Relaxed structures: Im-3m Mo(111) on Pnma GeSe(100)

2 cells of Mo(111) on 2 of GeSe(100), with [10-1] along [001]; the film is strained by +2.6% and −1.8% in the plane and −0.2% along its normal. The learned potential PET-MAD placed the film on the substrate, for up to three pairs of terminations. DFT then relaxed up to 6 Å on each side of the interface, with the rest of the substrate held and the rest of the film rigid, and the same atoms of each slab alone.

The strained slab of Im-3m Mo(111) alone (Mo26), relaxed in r2SCAN+rVV10:
26
Lattice="0 4.5711 0 -7.5709 0 0 0 0 24" pbc="T T F"
Mo -6.86 1.171 6.835
Mo -3.074 3.457 6.835
Mo -4.338 1.171 7.556
Mo -0.553 3.457 7.556
Mo -1.842 1.171 8.271
Mo -5.628 3.457 8.271
Mo -6.862 1.171 9.28
Mo -3.077 3.457 9.28
Mo -4.332 1.171 10.159
Mo -0.546 3.457 10.159
Mo -1.821 1.171 11.087
Mo -5.607 3.457 11.087
Mo -6.86 1.171 11.989
Mo -3.074 3.457 11.989
Mo -4.334 1.171 12.94
Mo -0.549 3.456 12.94
Mo -1.817 1.171 13.835
Mo -5.603 3.456 13.835
Mo -6.858 1.169 14.721
Mo -3.072 3.455 14.721
Mo -4.334 1.169 15.722
Mo -0.549 3.455 15.722
Mo -1.826 1.171 16.433
Mo -5.611 3.456 16.433
Mo -6.88 1.167 17.152
Mo -3.095 3.453 17.152
